Relaxed structures from a DFT study of an adlayer of C6H6 on Ru(10-15)

They can include metastable forms and reference structures, such as a clean host or a free molecule. Learned potentials proposed many of the starting structures, and made any amorphous part.

A slab (C30H30Ru100), relaxed in rev-vdW-DF2 with the first 50 atoms held:
160
Lattice="14.2115 0 0 -6.4626 11.9131 0 0 0 25" pbc="T T F"
Ru 7.378 0.919 6
Ru 6.086 3.301 6
Ru 4.793 5.684 6
Ru 3.501 8.067 6
Ru 2.208 10.449 6
Ru 0.273 0.148 6.134
Ru -1.02 2.53 6.134
Ru -2.312 4.913 6.134
Ru -3.605 7.296 6.134
Ru -4.897 9.678 6.134
Ru 4.793 1.058 6.803
Ru 3.501 3.441 6.803
Ru 2.208 5.824 6.803
Ru 0.916 8.206 6.803
Ru -0.377 10.589 6.803
Ru 11.899 0.287 6.937
Ru 10.607 2.67 6.937
Ru 9.314 5.053 6.937
Ru 8.022 7.435 6.937
Ru 6.729 9.818 6.937
Ru 2.208 1.198 7.607
Ru 0.916 3.581 7.607
Ru -0.377 5.963 7.607
Ru -1.669 8.346 7.607
Ru -2.962 10.729 7.607
Ru 9.314 0.427 7.741
Ru 8.022 2.81 7.741
Ru 6.729 5.192 7.741
Ru 5.437 7.575 7.741
Ru 4.144 9.957 7.741
Ru -0.377 1.338 8.411
Ru -1.669 3.72 8.411
Ru -2.962 6.103 8.411
Ru -4.254 8.485 8.411
Ru -5.547 10.868 8.411
Ru 6.729 0.567 8.544
Ru 5.437 2.949 8.544
Ru 4.144 5.332 8.544
Ru 2.852 7.714 8.544
Ru 1.559 10.097 8.544
Ru 11.25 1.477 9.214
Ru 9.957 3.86 9.214
Ru 8.665 6.242 9.214
Ru 7.372 8.625 9.214
Ru 6.08 11.008 9.214
Ru 4.144 0.706 9.348
Ru 2.852 3.089 9.348
Ru 1.559 5.471 9.348
Ru 0.267 7.854 9.348
Ru -1.026 10.237 9.348
Ru 8.666 1.625 10.013
Ru 7.389 4.014 10.04
Ru 6.101 6.392 10.016
Ru 4.812 8.767 10.038
Ru 3.496 11.146 10.009
Ru 1.561 0.847 10.125
Ru 0.284 3.245 10.133
Ru -1.014 5.616 10.127
Ru -2.312 8.007 10.111
Ru -3.606 10.382 10.131
Ru 6.078 1.753 10.805
Ru 4.768 4.123 10.766
Ru 3.467 6.517 10.769
Ru 2.197 8.9 10.807
Ru 0.909 11.288 10.764
Ru 13.187 0.988 10.925
Ru 11.893 3.346 10.93
Ru 10.57 5.756 10.944
Ru 9.282 8.117 10.971
Ru 7.991 10.517 10.966
Ru 3.459 1.878 11.603
Ru 0.893 6.658 11.623
Ru -0.385 9.026 11.65
Ru -1.706 11.43 11.65
Ru 10.567 1.121 11.708
Ru 9.31 3.483 11.731
Ru 2.188 4.274 11.677
Ru 5.415 10.66 11.705
Ru 8 5.859 11.835
Ru 6.667 8.258 11.833
Ru 0.91 2.035 12.324
Ru -0.41 4.409 12.309
Ru -1.711 6.805 12.34
Ru -2.989 9.219 12.318
Ru -4.291 11.537 12.337
Ru 5.346 5.953 12.438
Ru 7.995 1.223 12.466
Ru 6.692 3.588 12.471
Ru 4.092 8.425 12.464
Ru 2.785 10.787 12.464
Ru 11.266 4.57 13.1
Ru 10.053 7.009 13.15
Ru 8.723 9.373 13.124
Ru 12.567 2.214 13.15
Ru 0.316 10.963 13.182
Ru 7.402 11.755 13.165
Ru 5.456 1.353 13.339
Ru 4.131 3.745 13.326
Ru 2.839 6.214 13.353
Ru 1.589 8.637 13.363
C 7.674 5.754 14.046
C 6.329 7.851 14.037
H -1.166 7.061 14.073
C 6.336 6.374 14.212
H 7.702 4.673 14.293
H 5.373 8.312 14.348
H 10.534 0.464 14.61
C 7.457 8.587 14.645
H -1.667 4.687 14.697
C 8.785 6.448 14.722
C -2.134 6.827 14.674
H 2.915 0.594 14.777
C 11.586 0.697 14.797
C 6.054 11.513 14.921
C 3.742 1.283 14.979
C 8.64 7.856 14.996
H 5.639 10.508 14.986
C 3.441 2.702 15.13
H 5.792 5.982 15.084
H -2.362 8.932 15.147
C 0.073 1.229 15.224
C 11.936 2.011 15.206
C -0.876 2.318 15.241
C -2.273 5.497 15.184
H 2.409 3.002 15.329
H 0.137 5.944 15.29
C 0.977 6.637 15.309
C 3.108 8.426 15.325
H 7.192 9.398 15.322
C 7.4 11.793 15.332
C 4.983 0.727 15.382
H 1.119 1.461 15.418
H 9.391 5.857 15.417
C 3.374 7.002 15.382
C 0.722 8.039 15.369
H 3.947 9.117 15.419
C 6.086 1.633 15.484
H 11.16 2.721 15.488
C 5.84 3.034 15.454
C 4.523 3.585 15.47
C 2.27 6.098 15.484
C -2.492 7.912 15.523
H -0.289 8.393 15.546
C 1.809 8.951 15.517
H -0.518 3.292 15.578
H 6.685 3.703 15.626
H -1.374 11.577 15.608
H 7.085 1.272 15.731
H 4.364 6.696 15.71
H 2.381 5.078 15.847
H 9.274 8.285 15.771
H 1.659 9.979 15.848
H 8.065 11.046 15.765
H 4.361 4.543 15.962
C -2.78 5.282 16.48
C -2.957 7.679 16.81
H 11.339 4.268 16.871
C -3.113 6.364 17.287
H -3.192 8.526 17.458
H 10.735 6.194 18.302

A slab (C30H30Ru100), relaxed in rev-vdW-DF2 with the first 50 atoms held:
160
Lattice="14.2115 0 0 -6.4626 11.9131 0 0 0 25" pbc="T T F"
Ru 7.378 0.919 6
Ru 6.086 3.301 6
Ru 4.793 5.684 6
Ru 3.501 8.067 6
Ru 2.208 10.449 6
Ru 0.273 0.148 6.134
Ru -1.02 2.53 6.134
Ru -2.312 4.913 6.134
Ru -3.605 7.296 6.134
Ru -4.897 9.678 6.134
Ru 4.793 1.058 6.803
Ru 3.501 3.441 6.803
Ru 2.208 5.824 6.803
Ru 0.916 8.206 6.803
Ru -0.377 10.589 6.803
Ru 11.899 0.287 6.937
Ru 10.607 2.67 6.937
Ru 9.314 5.053 6.937
Ru 8.022 7.435 6.937
Ru 6.729 9.818 6.937
Ru 2.208 1.198 7.607
Ru 0.916 3.581 7.607
Ru -0.377 5.963 7.607
Ru -1.669 8.346 7.607
Ru -2.962 10.729 7.607
Ru 9.314 0.427 7.741
Ru 8.022 2.81 7.741
Ru 6.729 5.192 7.741
Ru 5.437 7.575 7.741
Ru 4.144 9.957 7.741
Ru -0.377 1.338 8.411
Ru -1.669 3.72 8.411
Ru -2.962 6.103 8.411
Ru -4.254 8.485 8.411
Ru -5.547 10.868 8.411
Ru 6.729 0.567 8.544
Ru 5.437 2.949 8.544
Ru 4.144 5.332 8.544
Ru 2.852 7.714 8.544
Ru 1.559 10.097 8.544
Ru 11.25 1.477 9.214
Ru 9.957 3.86 9.214
Ru 8.665 6.242 9.214
Ru 7.372 8.625 9.214
Ru 6.08 11.008 9.214
Ru 4.144 0.706 9.348
Ru 2.852 3.089 9.348
Ru 1.559 5.471 9.348
Ru 0.267 7.854 9.348
Ru -1.026 10.237 9.348
Ru 8.663 1.622 10.005
Ru 7.368 3.995 10.002
Ru 6.08 6.395 10.008
Ru 4.792 8.765 10.015
Ru 3.49 11.149 10.001
Ru 1.555 0.845 10.132
Ru 0.272 3.234 10.118
Ru -1.013 5.618 10.126
Ru -2.317 7.998 10.118
Ru -3.606 10.377 10.138
Ru 6.089 1.743 10.761
Ru 4.788 4.133 10.784
Ru 3.497 6.529 10.789
Ru 2.196 8.906 10.805
Ru 0.901 11.282 10.793
Ru 13.182 0.973 10.926
Ru 11.872 3.372 10.906
Ru 10.583 5.761 10.93
Ru 9.287 8.136 10.944
Ru 7.985 10.524 10.942
Ru 3.434 1.889 11.628
Ru 2.191 4.274 11.637
Ru 0.899 6.641 11.636
Ru -0.39 9.039 11.61
Ru -1.695 11.383 11.622
Ru 10.581 1.106 11.719
Ru 9.314 3.507 11.705
Ru 7.988 5.88 11.742
Ru 5.385 10.68 11.697
Ru 6.676 8.286 11.77
Ru -0.427 4.414 12.313
Ru -4.288 11.524 12.336
Ru 0.874 2.023 12.394
Ru -1.662 6.781 12.37
Ru -2.959 9.172 12.385
Ru 8.016 1.238 12.518
Ru 6.673 3.579 12.503
Ru 5.455 5.969 12.477
Ru 4.082 8.411 12.501
Ru 2.815 10.771 12.467
Ru 12.458 2.196 13.102
Ru 11.254 4.572 13.074
Ru 8.7 9.389 13.135
Ru 5.316 1.415 13.224
Ru 4.128 3.784 13.223
Ru 2.879 6.162 13.242
Ru 9.844 6.899 13.156
Ru 7.41 11.773 13.182
Ru 1.595 8.545 13.282
Ru 0.27 10.965 13.363
C 6.161 8.08 13.952
C 6.612 6.689 14.21
H 5.076 8.234 14.264
H 9.24 3.098 14.428
C -2.222 7.808 14.435
C 8.292 2.547 14.478
C 8.077 6.533 14.511
C -0.996 7.057 14.456
C 6.959 9.201 14.482
C -2.245 9.254 14.489
C 1.129 2.002 14.609
C 0.23 3.115 14.648
C 7.071 3.324 14.634
H 0.656 4.127 14.629
C 8.346 1.149 14.733
H 2.202 2.194 14.723
H 6.378 10.11 14.664
C 0.257 7.755 14.775
C -0.999 9.951 14.844
H 9.326 0.693 14.906
H 8.367 5.559 14.91
H -1.07 6.051 14.888
H -3.09 7.274 14.859
H -3.144 9.689 14.945
C 0.622 0.68 15.003
C -1.151 2.959 15.044
H 6.031 6.149 14.982
C 0.22 9.179 15.046
C 5.88 2.589 15.069
H 7.174 4.324 15.055
C 8.746 7.644 15.14
C 7.162 0.409 15.16
H 4.1 6.116 15.22
C 8.165 8.952 15.206
C 13.449 0.518 15.316
C 5.932 1.185 15.322
C 12.54 1.643 15.272
H -1.701 3.841 15.394
H 0.929 7.169 15.408
H -5.113 11.879 15.398
H 5.074 3.171 15.543
H -1.168 10.743 15.576
H 11.551 1.531 15.72
H 0.922 9.544 15.802
H 5.114 0.745 15.9
H 9.545 7.43 15.857
H 8.549 9.67 15.936
H 0.881 11.542 15.911
H 6.669 11.56 15.894
H 2.638 4.263 15.965
C 3.349 6.301 16.007
H 3.89 8.378 16.282
C 2.543 5.243 16.44
C 3.258 7.555 16.623
C 1.62 5.445 17.469
C 2.35 7.748 17.663
H 0.98 4.623 17.795
C 1.525 6.697 18.079
H 2.275 8.723 18.148
H 0.804 6.858 18.883

A slab (C36H36Ru100), relaxed in rev-vdW-DF2 with the first 50 atoms held:
172
Lattice="14.2115 0 0 -6.4626 11.9131 0 0 0 25" pbc="T T F"
Ru 7.378 0.919 6
Ru 6.086 3.301 6
Ru 4.793 5.684 6
Ru 3.501 8.067 6
Ru 2.208 10.449 6
Ru 0.273 0.148 6.134
Ru -1.02 2.53 6.134
Ru -2.312 4.913 6.134
Ru -3.605 7.296 6.134
Ru -4.897 9.678 6.134
Ru 4.793 1.058 6.803
Ru 3.501 3.441 6.803
Ru 2.208 5.824 6.803
Ru 0.916 8.206 6.803
Ru -0.377 10.589 6.803
Ru 11.899 0.287 6.937
Ru 10.607 2.67 6.937
Ru 9.314 5.053 6.937
Ru 8.022 7.435 6.937
Ru 6.729 9.818 6.937
Ru 2.208 1.198 7.607
Ru 0.916 3.581 7.607
Ru -0.377 5.963 7.607
Ru -1.669 8.346 7.607
Ru -2.962 10.729 7.607
Ru 9.314 0.427 7.741
Ru 8.022 2.81 7.741
Ru 6.729 5.192 7.741
Ru 5.437 7.575 7.741
Ru 4.144 9.957 7.741
Ru -0.377 1.338 8.411
Ru -1.669 3.72 8.411
Ru -2.962 6.103 8.411
Ru -4.254 8.485 8.411
Ru -5.547 10.868 8.411
Ru 6.729 0.567 8.544
Ru 5.437 2.949 8.544
Ru 4.144 5.332 8.544
Ru 2.852 7.714 8.544
Ru 1.559 10.097 8.544
Ru 11.25 1.477 9.214
Ru 9.957 3.86 9.214
Ru 8.665 6.242 9.214
Ru 7.372 8.625 9.214
Ru 6.08 11.008 9.214
Ru 4.144 0.706 9.348
Ru 2.852 3.089 9.348
Ru 1.559 5.471 9.348
Ru 0.267 7.854 9.348
Ru -1.026 10.237 9.348
Ru 8.687 1.613 10.003
Ru 7.378 4.016 10.014
Ru 6.097 6.402 10.014
Ru 4.803 8.769 10.035
Ru 3.508 11.167 10.028
Ru 1.568 0.847 10.119
Ru 0.276 3.234 10.126
Ru -1.032 5.612 10.131
Ru -2.314 7.995 10.123
Ru -3.605 10.371 10.114
Ru 6.073 1.757 10.778
Ru 4.769 4.139 10.773
Ru 3.46 6.527 10.775
Ru 2.196 8.904 10.817
Ru 0.911 11.285 10.774
Ru 13.176 1.003 10.935
Ru 8.012 10.489 10.906
Ru 11.871 3.347 10.959
Ru 10.58 5.74 10.958
Ru 9.284 8.122 10.962
Ru 3.493 1.894 11.604
Ru 2.185 4.27 11.628
Ru 0.862 6.645 11.607
Ru -0.414 9.03 11.646
Ru -1.703 11.421 11.627
Ru 9.297 3.503 11.713
Ru 5.436 10.667 11.718
Ru 7.968 5.863 11.841
Ru 6.665 8.264 11.838
Ru 10.574 1.075 11.867
Ru -0.428 4.425 12.332
Ru -1.737 6.767 12.347
Ru -2.976 9.159 12.34
Ru 0.918 2.054 12.398
Ru 6.645 3.599 12.439
Ru 5.339 5.981 12.442
Ru -4.306 11.562 12.361
Ru 7.957 1.29 12.495
Ru 4.093 8.413 12.469
Ru 2.814 10.767 12.479
Ru 11.257 4.532 13.126
Ru 10.026 7.004 13.114
Ru 8.729 9.358 13.132
Ru 7.342 11.665 13.107
Ru 12.609 2.132 13.234
Ru 4.174 3.787 13.242
Ru 0.258 10.938 13.197
Ru 5.416 1.394 13.258
Ru 2.797 6.181 13.333
Ru 1.537 8.576 13.333
C 6.221 7.958 14.034
C 10.1 0.649 14.082
C 7.645 5.911 14.12
C 6.279 6.489 14.238
C 8.619 2.605 14.33
H 5.236 8.402 14.337
H 3.747 11.479 14.346
C 8.77 1.181 14.44
C 2.081 1.793 14.368
H 3.017 2.374 14.424
H 7.666 4.859 14.422
C 2.219 0.35 14.473
C 9.806 3.488 14.456
C 0.875 2.473 14.643
C 7.318 8.734 14.646
C 11.218 1.424 14.684
H 7.729 3.022 14.809
H 0.929 3.543 14.836
H 0.102 5.384 14.787
C 8.746 6.668 14.756
H -0.744 7.675 14.834
H -3.265 11.863 14.754
C 11.045 2.848 14.861
C 0.839 6.182 14.936
C 0.333 7.537 14.944
H 9.561 4.396 15.012
C 8.525 8.065 15.038
C -5.412 11.56 14.954
H 6.307 1.563 15.092
C -0.32 1.767 15.068
H 5.709 6.115 15.108
C 14.035 0.311 15.222
H 8.164 0.618 15.164
H 7.013 9.623 15.205
H 5.825 4.036 15.341
C 2.139 5.883 15.398
C 3.066 6.976 15.419
C 2.547 8.344 15.434
H -5.243 10.569 15.38
H 11.731 0.899 15.492
H 9.385 6.147 15.483
C 1.147 8.589 15.467
C 5.453 1.924 15.715
H 11.598 3.326 15.677
H 3.231 9.146 15.725
H -0.898 2.276 15.849
H 2.397 4.891 15.766
H 4.073 6.821 15.81
H 9.157 8.517 15.804
H 6.84 11.699 15.844
C 5.238 3.305 15.906
H -2.026 9.122 15.886
H 0.725 9.512 15.872
H -2.042 6.689 16.43
H -1.449 11.843 16.413
C 4.801 0.995 16.535
C -2.635 8.747 16.713
C 4.349 3.736 16.893
C -2.653 7.383 17.011
H 4.208 4.804 17.066
H -3.438 10.69 17.195
C -3.432 9.629 17.446
C 3.892 1.436 17.498
C 3.661 2.803 17.673
C -3.472 6.904 18.036
H 3.377 0.715 18.135
H 10.72 5.836 18.263
H 2.96 3.144 18.437
C -4.249 9.151 18.473
C 9.941 7.787 18.767
H -4.878 9.843 19.037
H 9.298 7.41 19.563

A slab (C36H36Ru100), relaxed in rev-vdW-DF2 with the first 50 atoms held:
172
Lattice="14.2115 0 0 -6.4626 11.9131 0 0 0 25" pbc="T T F"
Ru 7.378 0.919 6
Ru 6.086 3.301 6
Ru 4.793 5.684 6
Ru 3.501 8.067 6
Ru 2.208 10.449 6
Ru 0.273 0.148 6.134
Ru -1.02 2.53 6.134
Ru -2.312 4.913 6.134
Ru -3.605 7.296 6.134
Ru -4.897 9.678 6.134
Ru 4.793 1.058 6.803
Ru 3.501 3.441 6.803
Ru 2.208 5.824 6.803
Ru 0.916 8.206 6.803
Ru -0.377 10.589 6.803
Ru 11.899 0.287 6.937
Ru 10.607 2.67 6.937
Ru 9.314 5.053 6.937
Ru 8.022 7.435 6.937
Ru 6.729 9.818 6.937
Ru 2.208 1.198 7.607
Ru 0.916 3.581 7.607
Ru -0.377 5.963 7.607
Ru -1.669 8.346 7.607
Ru -2.962 10.729 7.607
Ru 9.314 0.427 7.741
Ru 8.022 2.81 7.741
Ru 6.729 5.192 7.741
Ru 5.437 7.575 7.741
Ru 4.144 9.957 7.741
Ru -0.377 1.338 8.411
Ru -1.669 3.72 8.411
Ru -2.962 6.103 8.411
Ru -4.254 8.485 8.411
Ru -5.547 10.868 8.411
Ru 6.729 0.567 8.544
Ru 5.437 2.949 8.544
Ru 4.144 5.332 8.544
Ru 2.852 7.714 8.544
Ru 1.559 10.097 8.544
Ru 11.25 1.477 9.214
Ru 9.957 3.86 9.214
Ru 8.665 6.242 9.214
Ru 7.372 8.625 9.214
Ru 6.08 11.008 9.214
Ru 4.144 0.706 9.348
Ru 2.852 3.089 9.348
Ru 1.559 5.471 9.348
Ru 0.267 7.854 9.348
Ru -1.026 10.237 9.348
Ru 8.687 1.617 9.995
Ru 7.382 4.018 10.012
Ru 6.103 6.397 10.006
Ru 4.804 8.77 10.024
Ru 3.503 11.164 10.023
Ru 1.567 0.847 10.118
Ru 0.269 3.237 10.13
Ru -1.018 5.609 10.136
Ru -2.308 7.995 10.123
Ru -3.606 10.378 10.118
Ru 6.076 1.757 10.789
Ru 4.771 4.133 10.765
Ru 3.465 6.529 10.773
Ru 2.198 8.899 10.818
Ru 0.909 11.28 10.775
Ru 13.169 0.999 10.93
Ru 8.007 10.491 10.902
Ru 11.872 3.35 10.962
Ru 10.582 5.745 10.964
Ru 9.281 8.119 10.966
Ru 3.493 1.892 11.605
Ru 2.175 4.268 11.613
Ru -0.401 9.036 11.638
Ru -1.704 11.426 11.626
Ru 9.301 3.507 11.716
Ru 0.893 6.663 11.653
Ru 5.432 10.663 11.719
Ru 10.566 1.068 11.85
Ru 6.662 8.267 11.824
Ru 7.981 5.869 11.857
Ru -0.4 4.409 12.328
Ru -2.99 9.209 12.313
Ru 0.904 2.053 12.39
Ru 5.349 5.975 12.43
Ru -1.704 6.788 12.387
Ru -4.317 11.566 12.366
Ru 7.955 1.285 12.474
Ru 6.641 3.597 12.452
Ru 4.104 8.412 12.453
Ru 2.812 10.761 12.482
Ru 10.034 7.026 13.14
Ru 8.713 9.364 13.124
Ru 7.343 11.667 13.111
Ru 5.43 1.414 13.248
Ru 12.582 2.113 13.229
Ru 4.168 3.802 13.213
Ru 11.228 4.513 13.154
Ru 0.262 10.937 13.213
Ru 2.828 6.171 13.337
Ru 1.583 8.595 13.358
H -0.953 7.1 14.035
C 6.199 7.96 14.002
C 9.988 0.604 14.084
C 7.645 5.932 14.121
C 6.275 6.492 14.224
C 8.568 2.61 14.315
H 5.212 8.412 14.285
C 8.679 1.183 14.438
C 2.017 1.861 14.357
H 2.943 2.467 14.395
H 7.67 4.888 14.446
H 3.608 11.434 14.369
C 2.174 0.416 14.476
C 9.773 3.461 14.482
C 11.143 1.353 14.637
C 0.801 2.529 14.634
C -1.962 6.996 14.639
C 7.269 8.763 14.62
H 3.153 0.02 14.763
H 7.659 3.036 14.752
H 0.839 3.609 14.792
C 8.725 6.715 14.756
H -2.147 9.155 14.75
C 10.992 2.769 14.856
H -1.569 4.898 15
C 8.476 8.115 15.025
C -5.446 11.615 14.97
H 8.02 0.641 15.127
C -0.38 1.807 15.072
H 9.547 4.348 15.082
H 5.724 6.082 15.09
C 13.995 0.353 15.23
H 6.945 9.659 15.157
C 3.294 7.104 15.313
C -2.378 8.209 15.257
C 2.649 8.408 15.313
H 11.679 0.806 15.414
H 4.472 1.413 15.377
C -2.106 5.785 15.368
H 3.288 9.291 15.409
H -5.266 10.627 15.396
H 9.35 6.198 15.498
H 4.367 7.085 15.47
C 2.546 5.928 15.616
H 11.55 3.192 15.693
C 1.279 8.501 15.696
H 9.089 8.578 15.801
H -0.959 2.304 15.861
H 3.076 5.008 15.878
H 6.808 11.734 15.855
C 5.342 1.278 16.034
C 1.187 6.071 16.025
H 0.86 9.471 15.963
C 0.6 7.319 16.109
H -1.286 11.032 16.089
H 5.679 3.401 16.208
H 0.634 5.193 16.368
C 5.988 2.408 16.546
C -2.926 8.199 16.537
C -0.755 11.908 16.47
C -2.706 5.784 16.634
H -0.388 7.413 16.553
H -3.193 9.143 17.021
H 11.399 4.849 17.189
C -3.109 6.986 17.22
C 0.269 11.765 17.407
C 7.023 2.258 17.47
H 0.554 10.772 17.761
C 7.394 0.982 17.898
H 7.538 3.139 17.858
H -3.533 6.986 18.226
H 8.202 0.865 18.623

A slab (C36H36Ru100), relaxed in rev-vdW-DF2 with the first 50 atoms held:
172
Lattice="14.2115 0 0 -6.4626 11.9131 0 0 0 25" pbc="T T F"
Ru 7.378 0.919 6
Ru 6.086 3.301 6
Ru 4.793 5.684 6
Ru 3.501 8.067 6
Ru 2.208 10.449 6
Ru 0.273 0.148 6.134
Ru -1.02 2.53 6.134
Ru -2.312 4.913 6.134
Ru -3.605 7.296 6.134
Ru -4.897 9.678 6.134
Ru 4.793 1.058 6.803
Ru 3.501 3.441 6.803
Ru 2.208 5.824 6.803
Ru 0.916 8.206 6.803
Ru -0.377 10.589 6.803
Ru 11.899 0.287 6.937
Ru 10.607 2.67 6.937
Ru 9.314 5.053 6.937
Ru 8.022 7.435 6.937
Ru 6.729 9.818 6.937
Ru 2.208 1.198 7.607
Ru 0.916 3.581 7.607
Ru -0.377 5.963 7.607
Ru -1.669 8.346 7.607
Ru -2.962 10.729 7.607
Ru 9.314 0.427 7.741
Ru 8.022 2.81 7.741
Ru 6.729 5.192 7.741
Ru 5.437 7.575 7.741
Ru 4.144 9.957 7.741
Ru -0.377 1.338 8.411
Ru -1.669 3.72 8.411
Ru -2.962 6.103 8.411
Ru -4.254 8.485 8.411
Ru -5.547 10.868 8.411
Ru 6.729 0.567 8.544
Ru 5.437 2.949 8.544
Ru 4.144 5.332 8.544
Ru 2.852 7.714 8.544
Ru 1.559 10.097 8.544
Ru 11.25 1.477 9.214
Ru 9.957 3.86 9.214
Ru 8.665 6.242 9.214
Ru 7.372 8.625 9.214
Ru 6.08 11.008 9.214
Ru 4.144 0.706 9.348
Ru 2.852 3.089 9.348
Ru 1.559 5.471 9.348
Ru 0.267 7.854 9.348
Ru -1.026 10.237 9.348
Ru 8.685 1.615 10.002
Ru 7.379 4.017 10.015
Ru 6.101 6.397 10.006
Ru 4.804 8.771 10.024
Ru 3.505 11.168 10.024
Ru 1.567 0.847 10.117
Ru 0.27 3.239 10.131
Ru -1.019 5.609 10.137
Ru -2.309 7.995 10.122
Ru -3.605 10.377 10.118
Ru 6.076 1.761 10.784
Ru 4.772 4.135 10.767
Ru 3.464 6.53 10.771
Ru 2.198 8.901 10.819
Ru 0.909 11.284 10.774
Ru 13.17 1 10.932
Ru 8.007 10.491 10.902
Ru 11.873 3.35 10.963
Ru 10.582 5.744 10.965
Ru 9.281 8.118 10.966
Ru 3.489 1.895 11.602
Ru 2.178 4.269 11.615
Ru -0.404 9.035 11.636
Ru -1.7 11.422 11.623
Ru 9.302 3.506 11.711
Ru 0.891 6.664 11.651
Ru 5.434 10.664 11.717
Ru 6.661 8.267 11.825
Ru 10.565 1.069 11.863
Ru 7.98 5.867 11.857
Ru -0.401 4.411 12.33
Ru -2.992 9.209 12.314
Ru 0.908 2.056 12.39
Ru 5.346 5.976 12.429
Ru -1.705 6.788 12.388
Ru -4.315 11.565 12.361
Ru 7.955 1.301 12.499
Ru 6.639 3.598 12.452
Ru 4.103 8.412 12.453
Ru 2.811 10.762 12.477
Ru 10.032 7.022 13.141
Ru 8.71 9.362 13.124
Ru 7.348 11.671 13.109
Ru 12.594 2.119 13.234
Ru 4.165 3.798 13.22
Ru 11.223 4.504 13.153
Ru 0.267 10.927 13.204
Ru 5.406 1.403 13.257
Ru 2.818 6.179 13.332
Ru 1.582 8.61 13.362
H -0.96 7.122 14.037
C 6.192 7.951 14.003
C 10.051 0.605 14.072
C 7.639 5.92 14.115
C 6.269 6.482 14.225
H 5.206 8.399 14.291
H 3.689 11.432 14.338
C 8.734 1.153 14.449
C 2.045 1.863 14.351
H 2.976 2.456 14.409
C 8.596 2.581 14.352
H 7.667 4.874 14.437
C 2.206 0.42 14.463
C 9.793 3.452 14.501
C 0.829 2.528 14.633
C -1.968 7.036 14.643
C 7.265 8.755 14.616
H 3.193 0.044 14.745
C 11.187 1.359 14.658
H -2.141 9.202 14.721
H 7.704 3.007 14.825
H 0.865 3.607 14.8
C 8.719 6.703 14.753
C 11.022 2.775 14.873
H -1.601 4.94 15.031
C 8.471 8.104 15.02
C -5.407 11.611 14.956
H 6.352 1.584 15.147
C -0.348 1.799 15.071
H 9.56 4.336 15.102
H 5.723 6.08 15.098
C -0.18 0.344 15.224
H 8.125 0.581 15.163
C -2.384 8.261 15.235
H 6.944 9.65 15.155
C 3.274 7.106 15.306
C 2.686 8.436 15.306
H 11.715 0.817 15.444
C -2.119 5.84 15.393
H 3.363 9.292 15.386
H -5.223 10.62 15.376
H 9.341 6.187 15.498
H 4.345 7.038 15.477
C 2.465 5.967 15.594
H 11.579 3.207 15.707
C 1.328 8.598 15.705
C 5.489 1.625 15.841
H 5.384 3.789 15.829
H 2.94 5.015 15.834
H 9.081 8.566 15.797
H -0.928 2.293 15.86
H 6.851 11.723 15.854
C 1.115 6.173 16.005
H 0.965 9.586 15.998
C 0.59 7.447 16.107
H -0.993 11.396 16.122
C 4.99 2.866 16.268
H 0.517 5.316 16.327
C 5.048 0.44 16.444
H -0.393 7.586 16.55
C -2.943 8.274 16.511
C -2.724 5.862 16.655
H -3.216 9.227 16.971
H 11.373 4.935 17.223
C -3.129 7.075 17.216
C 4.012 2.909 17.262
C 4.064 0.492 17.431
H 3.621 3.87 17.603
C 3.54 1.723 17.831
H -2.757 11.484 17.895
H -3.562 7.094 18.218
H 2.768 1.761 18.602
